Relaxed point defects in LaKCuH5 (Ama2)

Each is one defect in a periodic cell, named by the atoms that it adds and removes. Nearby atoms may have rearranged, and its site needn't be the most stable one. Unless it was free, the lattice is the bulk crystal's, which may come from another functional.

One H vacancy (Cu8H39K8La8, charge +1), relaxed in r2SCAN:
63
Lattice="0 7.1619 6.3293 -7.5921 -7.1619 2.1098 7.5921 -7.1619 2.1098" pbc="T T T"
H 0.4 -1.695 1.625
H 1.893 -5.689 1.74
H -5.679 -5.631 1.795
K -1.907 -3.199 1.817
Cu 1.9 -1.23 2.014
H 0.472 -9.073 3.573
H 4.227 -5.314 3.587
H -1.963 1.354 3.594
H 3.381 -8.975 3.655
H -4.206 -8.866 3.738
H 1.841 -6.918 3.722
H -0.408 -5.383 3.654
H -3.372 -5.349 3.727
H 1.901 -1.394 3.651
H -1.946 -7.434 3.771
H 5.675 -7.428 3.777
H 7.176 -5.389 3.764
K -1.893 -10.363 3.926
K 1.89 -4.03 3.947
K -5.702 -3.95 3.873
H -1.913 -1.591 3.911
La -0.134 -0.12 3.917
Cu 1.898 -8.485 4.033
H -5.727 -6.791 3.984
Cu -1.881 -5.86 4.073
Cu 5.658 -5.851 4.069
H 1.873 0.313 5.369
H 1.905 -8.55 5.669
H -1.83 -5.813 5.718
H -0.415 1.754 5.663
H 0.376 -1.694 5.791
H -1.975 -0.274 5.769
H -3.4 1.777 5.802
H -4.193 -1.774 5.86
H 3.444 -1.634 5.859
H -1.878 -8.754 6.007
La -3.657 -7.287 6.039
H 1.899 -5.652 6.028
La 0.048 -7.178 6.138
La 3.757 -7.171 6.134
K -1.899 -3.196 6.087
K 5.699 -3.196 6.089
Cu 1.896 -1.196 6.053
Cu -1.887 1.286 6.138
Cu -5.7 -1.336 6.209
K 1.89 3.218 6.154
H 1.898 -1.203 7.7
H -3.378 -5.393 7.766
H -1.87 1.359 7.772
H 5.676 1.351 7.775
H 0.465 -9.063 7.853
H -1.887 -7.439 7.868
H -5.705 -1.342 7.852
H 1.84 -6.935 7.958
H -0.367 -5.446 7.976
K 1.898 -3.915 8.131
H -1.924 -1.513 8.125
H 5.733 -1.497 8.119
Cu -1.908 -5.876 8.245
La -3.785 0.025 8.21
La 3.814 -0.012 8.232
La -0.012 -0.025 8.252
La 0.003 -7.104 10.334

One H vacancy (Cu8H39K8La8, charge -1), loosely relaxed in r2SCAN:
63
Lattice="0 7.1619 6.3293 -7.5921 -7.1619 2.1098 7.5921 -7.1619 2.1098" pbc="T T T"
H 0.44 -1.902 1.542
H -5.708 -5.668 1.808
H 1.899 -5.639 1.815
K -1.91 -3.207 1.85
Cu 1.903 -1.372 1.982
H -3.314 -5.206 3.515
H -4.233 -9.03 3.628
H 7.171 -5.35 3.634
H 1.936 -1.434 3.624
H -1.847 1.375 3.629
H 0.416 -9.016 3.723
H 1.848 -6.938 3.701
H 4.231 -5.358 3.71
H 3.423 -8.92 3.793
H -2.183 -7.422 3.781
H 5.71 -7.437 3.768
H -5.745 -6.962 3.754
H -0.393 -5.528 3.8
H -1.916 -1.589 3.924
K -1.918 -10.362 3.982
K -5.698 -4.013 3.992
K 1.875 -4.028 3.966
H 1.915 1.495 3.956
Cu 1.898 -8.493 4.086
Cu -1.953 -5.865 4.08
Cu 5.719 -5.87 4.098
La 0.017 -0.072 4.071
H 1.901 -8.503 5.736
H -1.938 -5.795 5.715
H -4.208 -1.783 5.812
H 0.434 -1.836 5.811
H -2.005 -0.28 5.814
H -3.36 1.841 5.786
H -0.368 1.661 5.908
H -1.853 -8.726 6.031
H 1.919 -5.648 6.003
H 3.439 -1.646 5.952
La 3.837 -7.185 6.092
La -0.003 -7.15 6.104
K -1.925 -3.194 6.091
K 5.705 -3.192 6.078
K 1.885 3.134 6.082
La -3.774 -7.218 6.205
Cu -5.707 -1.307 6.165
Cu 1.881 -1.157 6.204
Cu -1.911 1.278 6.2
H -5.7 -1.365 7.801
H -1.886 1.3 7.84
H 5.721 1.331 7.829
H 0.423 -9.004 7.857
H -1.867 -7.427 7.924
H 1.846 -6.914 7.899
H -0.415 -5.347 7.887
H 1.905 -1.406 7.857
H -3.381 -5.404 7.957
H -1.917 -1.556 8.149
H 5.719 -1.565 8.137
K 1.891 -4.01 8.178
La 0.038 -0.04 8.215
La 3.785 -0.034 8.195
Cu -1.872 -5.869 8.309
La -3.79 -0.022 8.256
La -0.009 -7.195 10.397

One H vacancy (Cu8H39K8La8, charge +2, atomic moments summing to 0.7 μB), loosely relaxed in r2SCAN:
63
Lattice="0 7.1619 6.3293 -7.5921 -7.1619 2.1098 7.5921 -7.1619 2.1098" pbc="T T T"
K -1.906 -3.163 1.81
H 0.333 -1.584 1.838
H -5.672 -5.731 1.888
Cu 1.857 -1.228 2.154
H 4.237 -5.231 3.375
H 0.51 -9.105 3.496
H 3.358 -9.057 3.478
H 1.877 -6.95 3.622
H -0.313 -5.469 3.63
H -1.919 -7.447 3.673
H 5.582 -7.398 3.784
H -3.38 -5.453 3.843
H 7.143 -5.431 3.85
K -1.88 -10.371 3.915
H -4.247 -8.842 3.901
K 1.934 -4.132 3.869
K -5.701 -3.959 3.865
H -1.886 -1.521 3.926
La -0.195 0.05 3.912
Cu 1.931 -8.511 3.964
Cu -1.823 -5.862 3.963
Cu 5.566 -5.814 4.039
H 1.875 -1.446 3.988
H -5.726 -6.767 4.473
H 1.872 0.421 5.334
H 1.942 -8.59 5.584
H -1.756 -5.815 5.642
H 5.512 -5.722 5.677
H -0.483 1.847 5.739
H 0.33 -1.493 5.834
H 3.472 -1.489 5.815
Cu 1.901 -1.218 5.77
H -1.893 -8.691 5.948
H -1.958 -0.273 5.9
La -3.605 -7.153 5.986
H 1.93 -5.66 6.019
K -1.858 -3.211 6.046
K 5.706 -3.129 6.045
H -4.194 -1.754 5.97
H -3.476 1.662 5.992
La 0.072 -7.195 6.106
La 3.741 -7.204 6.219
Cu -5.745 -1.364 6.241
Cu -1.918 1.303 6.218
K 1.915 3.193 6.155
H 1.923 -1.317 7.401
H -3.304 -5.315 7.724
H 5.668 1.337 7.728
H 0.494 -9.131 7.756
H -1.86 -7.424 7.827
H -5.767 -1.376 7.885
H -1.865 1.337 7.893
H 1.823 -6.964 7.973
H -0.316 -5.459 7.982
H 1.881 1.411 7.996
H -1.905 -1.582 8.094
H 5.728 -1.494 8.108
Cu -1.859 -5.866 8.203
K 1.92 -3.992 8.196
La -3.771 -0.051 8.173
La 0.001 -0.085 8.171
La 3.805 -0.016 8.165
La -0.045 -7.097 10.353

One K vacancy (Cu8H40K7La8, charge -1), loosely relaxed in r2SCAN:
63
Lattice="0 7.1619 6.3293 -7.5921 -7.1619 2.1098 7.5921 -7.1619 2.1098" pbc="T T T"
H 0.424 -1.88 1.53
H -5.691 -5.747 1.732
H 1.906 -5.619 1.745
K -2.001 -3.187 1.87
Cu 1.894 -1.337 1.938
H 0.427 -8.934 3.585
H 4.218 -5.33 3.614
H 1.901 -1.367 3.581
H -1.932 1.327 3.585
H -4.182 -8.959 3.718
H 3.402 -8.863 3.67
H -1.895 -7.435 3.681
H 5.604 -7.434 3.67
H -5.743 -6.937 3.71
H 1.855 -6.897 3.66
H -3.35 -5.366 3.694
H -0.387 -5.395 3.683
H 7.177 -5.436 3.751
K 1.899 -3.998 3.94
H -1.889 -1.52 3.882
H 1.9 1.454 3.924
K -1.796 -10.344 3.981
La 0.019 0.039 3.97
Cu 1.892 -8.447 4.078
Cu -1.874 -5.878 4.057
Cu 5.666 -5.88 4.055
H 1.894 -8.574 5.711
H -1.86 -5.828 5.697
H 0.43 -1.856 5.719
H -3.37 1.833 5.75
H 3.398 -1.774 5.792
H -1.908 -0.241 5.771
H 1.835 0.248 5.831
H -0.409 1.798 5.783
H -4.146 -1.637 5.932
H -1.896 -8.682 6.005
H 1.902 -5.631 5.996
K -1.975 -3.189 6.011
K 5.757 -3.194 6.006
K 1.896 3.194 5.953
La 0.015 -7.182 6.129
La 3.78 -7.201 6.129
La -3.796 -7.135 6.077
Cu 1.892 -1.321 6.149
Cu -5.693 -1.257 6.2
Cu -1.899 1.311 6.157
H 1.866 -6.885 7.835
H -3.344 -5.278 7.81
H 1.898 -1.375 7.789
H -5.688 -1.316 7.846
H -1.889 1.357 7.792
H 5.682 1.358 7.799
H -1.992 -7.403 7.897
H -0.39 -5.413 7.943
H 0.372 -8.85 7.99
H -1.873 -1.533 8.098
H 5.677 -1.545 8.098
K 1.889 -3.984 8.248
La 0.019 -0.009 8.223
La 3.787 -0.024 8.211
Cu -1.907 -5.851 8.273
La -3.8 -0.007 8.255
La 0.015 -7.149 10.356

One La vacancy (Cu8H40K8La7, charge -3), loosely relaxed in r2SCAN:
63
Lattice="0 7.1619 6.3293 -7.5921 -7.1619 2.1098 7.5921 -7.1619 2.1098" pbc="T T T"
H 1.92 -5.686 1.725
H -4.773 -5.062 1.777
K -2.096 -3.328 1.813
H 0.518 -2.036 2.098
Cu 2.006 -1.404 2.121
H 0.51 -9.145 3.335
H -0.52 -5.244 3.366
H -4.223 -9.154 3.649
H -1.852 -7.436 3.61
H 1.649 -6.876 3.634
H 4.211 -5.204 3.611
H -2.015 1.301 3.706
H -1.899 -1.624 3.809
H 2.045 -1.323 3.807
La 0.002 -0.005 3.826
H 3.372 -8.729 3.854
H 5.495 -7.354 3.866
H -3.367 -5.426 3.859
K -5.73 -3.979 3.881
K 1.811 -4.039 3.89
H 1.882 1.618 3.871
K -1.82 -10.294 3.983
Cu 1.785 -8.421 3.993
H -5.45 -6.971 3.967
Cu -1.828 -5.898 4.024
Cu 5.615 -5.761 4.141
H 7.097 -5.131 4.189
H 1.776 -8.508 5.604
H -1.761 -5.786 5.63
H -1.814 -0.339 5.588
H -4.231 -1.917 5.699
H 1.718 0.313 5.691
H -3.441 1.56 5.678
H 0.464 -1.897 5.778
H 3.495 -1.514 5.818
H -0.441 1.796 5.835
H -1.887 -8.608 6.025
H 1.919 -5.641 5.985
K -1.89 -3.166 6.036
K 5.774 -3.146 6.041
Cu 1.911 -1.238 6.043
La 3.767 -7.276 6.056
La -3.764 -7.005 6.115
Cu -1.914 1.192 6.055
K 1.856 3.187 6.106
Cu -5.681 -1.394 6.218
La 0.032 -7.135 6.337
H 0.54 -9.113 7.633
H -0.484 -5.134 7.684
H 1.98 -1.227 7.721
H -1.993 1.186 7.699
H -5.764 -1.454 7.806
H 5.789 1.46 7.841
H -1.98 -7.277 7.892
H 1.993 -6.999 7.87
H -3.35 -5.231 7.865
H -1.945 -1.499 8.04
K 2.099 -3.901 8.091
H 4.792 -2.113 8.121
La -0.004 -0.024 8.124
La 3.931 -0.007 8.197
Cu -1.857 -5.719 8.349
La -3.928 -0.013 8.277

One Cu vacancy (Cu7H40K8La8, charge -1), loosely relaxed in r2SCAN:
63
Lattice="0 7.1619 6.3293 -7.5921 -7.1619 2.1098 7.5921 -7.1619 2.1098" pbc="T T T"
H 0.474 -1.921 1.501
H 1.921 -5.653 1.765
H -5.695 -5.647 1.75
K -1.899 -3.191 1.835
Cu 1.905 -1.367 2.023
H -1.96 -7.415 3.535
H -3.34 -5.269 3.455
H -4.246 -9.043 3.617
H 5.68 -7.402 3.592
H 7.185 -5.315 3.565
H -1.782 1.294 3.597
H -5.732 -6.974 3.746
H 1.885 -6.872 3.739
H 1.915 -1.516 3.66
H 0.277 -8.778 3.813
H -0.441 -5.404 3.782
H 4.266 -5.335 3.776
K -1.911 -10.325 3.937
H 3.525 -8.732 3.851
Cu 1.894 -8.48 3.865
K 1.888 -4.101 3.862
H -1.869 -1.543 3.892
H 1.907 1.495 3.942
Cu -1.964 -5.896 4.026
K -5.68 -4.014 3.951
Cu 5.764 -5.878 4.073
La 0.038 -0.077 4.225
La 3.77 -0.065 4.264
H 1.906 -8.478 5.588
H -2.029 -5.895 5.644
H -3.35 1.991 5.618
H -4.211 -1.784 5.719
H -2.077 -0.194 5.745
H 1.899 -5.63 5.938
H -0.411 1.728 5.88
H -1.933 -8.693 6.002
La 0.001 -7.183 5.998
La 3.798 -7.176 5.997
K -1.949 -3.21 6.024
K 5.745 -3.185 6.035
H 1.848 0.169 5.959
H 0.08 -1.513 6.09
H 3.714 -1.478 6.141
Cu -5.71 -1.315 6.082
Cu -1.978 1.356 6.144
K 1.897 3.162 6.059
H 0.463 -9.068 7.71
H -0.461 -5.165 7.684
H -5.699 -1.367 7.716
H 1.823 -6.917 7.833
H -1.926 1.346 7.767
H 5.771 1.381 7.78
H -1.768 -7.351 7.853
H -3.35 -5.377 7.957
K 1.879 -4.013 8.06
H 5.757 -1.551 8.102
H -1.934 -1.549 8.07
La 0.027 -0.068 8.094
La 3.813 -0.062 8.152
La -3.787 -0.029 8.206
Cu -1.805 -5.805 8.273
H 1.926 -1.42 8.383
La 0.015 -7.195 10.375

One interstitial H atom (Cu8H41K8La8, charge +1), loosely relaxed in r2SCAN:
65
Lattice="0 7.1619 6.3293 -7.5921 -7.1619 2.1098 7.5921 -7.1619 2.1098" pbc="T T T"
H 0.379 -1.724 1.553
H 1.922 -5.558 1.764
H -5.764 -5.535 1.76
K -1.895 -3.149 1.761
Cu 1.886 -1.244 1.915
H -1.932 -7.465 3.34
H 0.401 -8.93 3.497
H 1.887 -1.329 3.548
H -4.203 -8.832 3.606
H 1.868 -6.889 3.62
H -5.774 -6.848 3.628
H 4.235 -5.287 3.617
H -1.943 1.364 3.634
H 3.43 -8.845 3.719
H 5.629 -7.395 3.697
H -0.375 -5.456 3.7
H -3.399 -5.405 3.676
H 7.154 -5.383 3.75
Cu -1.892 -5.946 3.931
H -1.896 -1.544 3.862
H 1.862 1.515 3.891
Cu 1.875 -8.458 3.985
K -5.742 -3.969 3.969
K 1.935 -3.954 3.962
La -0.006 0.006 3.993
K -1.924 -10.379 4.122
Cu 5.653 -5.85 4.111
H 1.875 -8.543 5.625
H -1.891 -5.986 5.574
H 3.346 -1.838 5.683
K -1.87 -3.348 5.795
H 0.399 -1.772 5.86
H -4.205 -1.744 5.914
H -1.923 -0.322 5.854
H 1.888 0.284 5.887
H -3.426 1.716 5.861
H -0.412 1.726 5.881
H -1.912 -8.626 5.988
H 1.92 -5.676 5.976
K 1.933 3.231 6.011
La 0.019 -7.169 6.107
La 3.779 -7.22 6.106
La -3.82 -7.132 6.119
K 5.673 -3.159 6.078
Cu -5.746 -1.299 6.173
Cu 1.921 -1.296 6.161
Cu -1.918 1.239 6.201
H -3.297 -5.159 7.653
H 5.67 1.464 7.735
H 0.439 -9.04 7.781
H -0.415 -5.377 7.831
H -5.782 -1.311 7.81
H 1.976 -1.341 7.807
H -1.911 1.327 7.841
H 1.84 -6.895 7.94
H -2.226 -1.907 7.864
H -2.037 -7.364 7.986
K 1.859 -3.955 8.094
H 5.686 -1.484 8.107
La 0.145 0.133 8.114
La -3.954 0.157 8.15
Cu -1.928 -5.779 8.21
La 3.844 0.036 8.22
H -1.998 -1.518 8.525
La -0.067 -7.102 10.33

One interstitial H atom (Cu8H41K8La8, charge -1), loosely relaxed in r2SCAN:
65
Lattice="0 7.1619 6.3293 -7.5921 -7.1619 2.1098 7.5921 -7.1619 2.1098" pbc="T T T"
H 0.397 -1.763 1.618
H -5.695 -5.599 1.849
H 1.879 -5.612 1.778
K -1.949 -3.173 1.951
Cu 1.892 -1.294 2.016
H 0.473 -9.093 3.468
H 4.325 -5.143 3.47
H 3.428 -8.818 3.608
H -1.882 -7.482 3.627
H 1.808 -6.919 3.596
H -1.979 1.377 3.623
H 5.569 -7.327 3.658
H -3.375 -5.52 3.749
H -0.377 -5.395 3.687
H 1.904 -1.337 3.655
H -4.201 -8.929 3.768
H -5.729 -6.891 3.779
H -1.56 -1.391 3.832
K -1.857 -10.296 3.947
H 7.214 -5.385 3.856
H 2.039 1.598 3.924
Cu 1.873 -8.48 3.972
K -5.621 -3.954 3.967
K 1.935 -4.024 4.014
H -3.513 -2.52 4.017
La -3.655 -0.312 3.984
La 0.064 0.145 4.034
Cu -1.836 -5.94 4.057
Cu 5.657 -5.788 4.109
H 1.875 -8.539 5.611
H -1.832 -5.872 5.693
H 0.454 -1.763 5.815
H 3.431 -1.783 5.787
H -1.674 -0.267 5.842
H 1.941 0.287 5.838
H -0.479 1.94 5.79
H -3.462 1.554 5.938
H -1.847 -8.697 6.027
K -1.914 -3.177 5.968
La -3.732 -7.158 6.099
H 2.001 -5.792 6.055
K 5.72 -3.153 6.109
H -4.228 -1.485 6.131
K 1.927 3.193 6.092
La 0.051 -7.167 6.188
Cu 1.952 -1.287 6.161
Cu -1.896 1.283 6.2
Cu -5.816 -1.271 6.315
H -0.458 -5.219 7.739
H 0.539 -9.184 7.759
H 1.969 -1.328 7.802
H -1.89 1.333 7.847
H 5.753 1.434 7.771
H -1.862 -7.375 7.94
H -3.358 -5.338 7.853
H -5.782 -1.375 7.949
K 1.927 -4.026 8.149
H -1.928 -1.551 8.082
H 5.701 -1.482 8.147
La -3.806 0.001 8.229
La 0.007 -0.039 8.195
La 3.818 0.079 8.212
H 1.377 -6.891 8.256
Cu -1.861 -5.8 8.256
La -0.009 -7.113 10.444

One interstitial K atom (Cu8H40K9La8, charge +1), loosely relaxed in r2SCAN:
65
Lattice="0 7.1619 6.3293 -7.5921 -7.1619 2.1098 7.5921 -7.1619 2.1098" pbc="T T T"
H 0.416 -1.784 1.408
H 1.818 -5.561 1.8
Cu 1.811 -1.171 1.902
K -1.749 -3.065 1.97
H -5.846 -6.823 3.455
H 1.789 -1.206 3.53
H 0.271 -8.863 3.62
H 5.491 -7.368 3.634
H -1.967 -7.335 3.613
H 4.154 -5.23 3.561
H -2.078 1.39 3.567
H 3.333 -8.847 3.673
H -3.46 -5.299 3.661
H -0.485 -5.294 3.658
H -4.238 -8.709 3.753
H 7.116 -5.405 3.764
H 1.782 -6.858 3.925
K -5.785 -4.015 3.869
K 1.819 -3.859 3.936
H -1.994 -1.38 3.906
H 1.813 1.591 3.876
Cu 1.794 -8.477 3.981
Cu -1.971 -5.792 4.044
Cu 5.583 -5.818 4.033
La -0.101 0.099 4.008
K -2.192 -10.243 4.051
H 1.784 -8.622 5.622
H -4.318 -1.743 5.636
H -0.617 2.08 5.602
H -1.924 -5.763 5.683
H 0.381 -1.896 5.678
H 3.267 -1.812 5.751
K -2.195 -3.09 5.885
K 5.801 -3.11 5.858
H 1.731 0.303 5.893
H -3.465 1.246 5.856
H -1.959 -8.541 6.005
La 3.635 -7.174 5.98
La 0.001 -7.132 5.981
H 5.102 -0.246 6.049
K 1.794 3.25 6.037
La -3.893 -7.071 6.108
H 1.839 -5.405 6.095
Cu -5.769 -1.261 6.097
H -1.471 -0.231 6.097
Cu 1.796 -1.284 6.153
Cu -1.882 1.309 6.158
H 1.804 -6.909 7.692
H -3.363 -5.092 7.736
H -5.731 -1.296 7.718
H 1.814 -1.354 7.812
H -1.991 1.529 7.779
H 5.658 1.503 7.778
H 0.294 -8.817 7.871
H -0.497 -5.939 7.98
K 0.31 -3.611 8.045
K 3.344 -3.594 8.053
H -1.904 -1.58 8.107
H 5.507 -1.607 8.093
La -3.849 0.077 8.166
La -0.078 0.112 8.196
La 3.717 0.117 8.19
Cu -2.082 -5.868 8.273
H 1.8 -5.47 9.963
La -0.093 -7.153 10.251

One interstitial La atom (Cu8H40K8La9, charge +3), loosely relaxed in r2SCAN:
65
Lattice="0 7.1619 6.3293 -7.5921 -7.1619 2.1098 7.5921 -7.1619 2.1098" pbc="T T T"
H 0.678 -2.021 1.186
H 1.874 -5.552 1.788
H -5.878 -5.54 1.841
K 3.698 -3.639 1.78
K -1.967 -3.093 1.882
Cu 1.75 -1.185 1.999
H -0.687 -4.986 3.518
H 1.796 -1.42 3.605
H -1.968 1.336 3.606
H 3.154 -9.015 3.738
H -6.099 -6.819 3.744
H 7.086 -5.451 3.688
H 1.957 -6.776 3.787
H 4.068 -5.447 3.795
H 0.162 -8.374 3.931
H 5.553 -7.5 3.86
H 1.745 1.503 3.92
K -0.874 -10.555 4.007
H -4.202 -8.338 3.979
H -1.915 -7.145 3.981
H -3.528 -5.243 4.026
K -5.814 -3.974 4.011
La -0.097 0.009 4.017
Cu 1.754 -8.333 4.111
Cu 5.598 -5.904 4.055
H -2.001 -1.64 4.192
Cu -1.965 -5.566 4.282
K 1.54 -3.978 4.322
H -4.285 -2.071 5.13
H -3.476 1.873 5.62
H 1.702 -8.439 5.758
H 1.62 0.25 5.841
H -1.837 -5.372 5.881
H 0.087 -1.819 5.912
K 1.331 3.119 5.893
H -2.075 -8.754 5.971
K 5.461 -3.2 6.039
H 3.135 -1.772 6.007
H -0.573 1.424 5.954
La -3.927 -7.095 6.109
La 3.651 -7.096 6.051
H -2.478 -0.348 6.137
La -0.18 -7.209 6.218
H 1.707 -5.759 6.2
La -2.38 -2.823 6.214
Cu -5.451 -1.516 6.213
Cu -2.139 1.251 6.209
Cu 1.615 -1.281 6.304
H -5.552 0.088 6.309
H -4.427 -2.076 7.428
H -3.244 -4.786 7.798
H -2.123 1.454 7.84
H -2.205 -7.272 7.939
H 5.526 1.349 7.89
H 1.603 -1.311 7.961
H 5.624 -1.522 8.092
H 0.532 -9.037 8.227
H -0.411 -5.536 8.223
K 1.943 -3.975 8.163
H -1.95 -1.622 8.221
Cu -2.031 -5.711 8.331
La 3.667 -0.152 8.27
La -0.124 0.259 8.346
La -3.975 0.189 8.373
La -0.101 -7.167 10.272

One interstitial Cu atom (Cu9H40K8La8, charge +1), loosely relaxed in r2SCAN:
65
Lattice="0 7.1619 6.3293 -7.5921 -7.1619 2.1098 7.5921 -7.1619 2.1098" pbc="T T T"
H 0.444 -1.948 1.495
H 1.917 -5.668 1.786
H -5.692 -5.662 1.86
K -1.933 -3.123 2.005
Cu 1.822 -1.336 2.023
H -1.886 -7.543 3.416
H 3.348 -9.033 3.559
H 7.176 -5.371 3.646
H -1.891 1.445 3.562
H 0.394 -8.937 3.688
H 4.178 -5.455 3.706
H -0.435 -5.427 3.69
H 1.816 -1.389 3.667
H -4.238 -8.908 3.794
H -5.87 -6.926 3.839
H 1.942 -6.911 3.757
H -3.421 -5.555 3.825
K 1.941 -3.993 3.849
K -1.923 -10.384 3.892
H 5.691 -7.458 3.868
H 1.879 1.539 3.931
Cu 1.911 -8.492 4.026
Cu -1.888 -6.037 4.007
K -5.597 -3.985 3.99
La 0.025 0.106 4.027
Cu 5.708 -5.865 4.051
H -1.982 -1.746 4.416
H -2.044 0.211 5.273
H -1.859 -6.107 5.646
H -3.35 2.103 5.598
H 2.02 -8.544 5.668
H 3.348 -1.84 5.816
H 0.32 -1.499 5.882
H -4.057 -1.372 5.94
Cu -2.4 -1.197 5.939
H 5.564 -0.366 5.885
H 1.975 0.294 5.889
H -1.963 -8.755 5.978
La 3.658 -6.866 5.99
H 1.661 -5.526 5.985
H -0.413 1.746 5.972
La 0 -7.356 6.098
La -3.826 -7.186 6.14
K -1.043 -3.752 6.067
K 5.732 -3.129 6.101
K 1.967 3.185 6.06
Cu 1.892 -1.289 6.169
Cu -5.729 -1.248 6.162
Cu -2.019 1.473 6.26
H -1.979 -1.577 7.469
H 0.585 -9.189 7.702
H 1.756 -6.88 7.839
H -3.267 -5.311 7.802
H -5.72 -1.393 7.775
H 1.844 -1.377 7.817
H 5.661 1.303 7.849
H -2.022 1.409 7.856
H -0.363 -5.583 8.037
La 0.013 0.053 8.134
H 5.721 -1.541 8.196
La 3.798 -0.099 8.198
Cu -1.898 -5.971 8.315
K 1.917 -3.982 8.283
La -3.884 -0.005 8.302
La -0.025 -7.177 10.387

One interstitial Cu atom (Cu9H40K8La8, charge +2, atomic moments summing to 0.7 μB), loosely relaxed in r2SCAN:
65
Lattice="0 7.1619 6.3293 -7.5921 -7.1619 2.1098 7.5921 -7.1619 2.1098" pbc="T T T"
H 1.934 -5.725 1.705
H -5.692 -5.699 1.906
H 0.341 -1.817 1.895
K -2.004 -3.131 1.998
Cu 1.833 -1.328 2.101
H 3.251 -9.16 3.363
H -1.862 -7.532 3.386
H 4.1 -5.511 3.645
H 0.406 -8.95 3.656
H 1.972 -6.935 3.673
H -0.359 -5.475 3.654
H 7.15 -5.396 3.695
K 1.948 -4.084 3.73
K -1.934 -10.395 3.906
H 5.68 -7.459 3.894
H -3.385 -5.577 3.87
La -0.037 0.216 3.928
H 1.865 1.597 3.905
H -4.238 -8.914 3.987
Cu 1.921 -8.504 3.982
H -5.815 -6.896 3.999
Cu -1.83 -6.015 3.964
Cu 5.627 -5.857 3.986
K -5.596 -3.963 3.976
H 1.809 -1.422 4.073
H -2.005 -1.731 4.407
H -2.029 0.258 5.266
H 2.059 -8.568 5.605
H -1.799 -6.086 5.618
H 5.626 -5.653 5.615
H -3.38 2.069 5.744
H 3.39 -1.668 5.82
H 0.217 -1.359 5.841
H 1.961 0.311 5.838
Cu 1.829 -1.329 5.852
Cu -2.308 -1.188 5.927
H 5.516 -0.351 5.865
H -1.976 -8.708 5.96
La 3.648 -6.835 6.025
H 1.636 -5.508 5.981
H -4.01 -1.32 6.028
H -0.407 1.8 5.967
K 1.977 3.155 6.045
La 0.021 -7.396 6.103
La -3.778 -7.078 6.101
K -0.949 -3.794 6.082
K 5.724 -3.122 6.087
Cu -5.71 -1.254 6.216
Cu -1.977 1.487 6.296
H -1.931 -1.564 7.459
H 1.771 -1.575 7.456
H 0.609 -9.207 7.735
H 1.773 -6.899 7.836
H -3.219 -5.248 7.781
H -5.709 -1.421 7.848
H 5.622 1.256 7.869
H -1.948 1.369 7.906
H -0.335 -5.627 8.12
La 3.744 -0.14 8.117
La 0.061 0.033 8.094
H 5.726 -1.55 8.19
Cu -1.888 -5.968 8.32
La -3.882 0.002 8.301
K 1.885 -4.055 8.353
La -0.042 -7.172 10.414

H in place of one La atom (Cu8H41K8La7, charge -2), loosely relaxed in r2SCAN:
64
Lattice="0 7.1619 6.3293 -7.5921 -7.1619 2.1098 7.5921 -7.1619 2.1098" pbc="T T T"
H -5.055 -5.201 1.742
H 1.967 -5.67 1.776
K -2.018 -3.264 1.8
H 0.498 -1.876 1.93
Cu 2.022 -1.369 2.015
H -4.358 -9.2 3.31
H 0.481 -9.124 3.456
H -1.943 -7.378 3.643
H -0.42 -5.323 3.571
H -3.326 -5.212 3.598
H 4.259 -5.135 3.638
H 2.062 -1.376 3.658
H 1.553 -6.884 3.796
K -5.839 -4.059 3.837
La 0.003 -0.011 3.826
K -1.912 -10.338 3.932
H 3.412 -8.692 3.866
H -5.312 -6.937 3.941
K 1.86 -3.987 3.921
H -1.915 -1.662 3.874
H -2.032 1.355 3.87
H 1.882 1.602 3.888
Cu 1.829 -8.441 4.022
H 5.464 -7.331 4.02
Cu -1.897 -5.814 3.987
Cu 5.587 -5.738 4.274
H 7.097 -5.189 4.338
H -1.885 -5.748 5.607
H 1.825 -8.565 5.654
H -1.805 -0.37 5.654
H 1.751 0.289 5.695
H 0.517 -1.926 5.816
H 3.471 -1.578 5.775
H -1.926 -8.606 5.928
H -3.491 1.428 5.892
H -0.394 1.734 5.871
H 1.968 -5.643 5.963
K 5.719 -3.076 6.014
Cu -1.89 1.182 6.048
La 3.775 -7.281 6.089
La -0.008 -7.097 6.078
K -1.863 -3.173 6.091
Cu 1.934 -1.235 6.148
K 1.875 3.162 6.075
La -3.796 -7.038 6.17
Cu -5.89 -1.284 6.166
H -4.444 -1.875 6.441
H -0.467 -5.162 7.538
H -6.872 -0.59 7.47
H 0.439 -9.125 7.564
H 1.893 -6.957 7.746
H -1.932 1.189 7.739
H -1.903 -7.323 7.781
H 2.035 -1.236 7.799
H -6.466 -1.114 7.933
H -3.323 -5.367 8.064
K 1.984 -3.944 8.091
H 4.911 -2.004 8.145
H -1.886 -1.496 8.075
La 0.035 -0.01 8.167
La 4.006 0.04 8.244
La -3.871 0.074 8.233
Cu -1.741 -5.811 8.331
H -1.612 -5.817 9.933
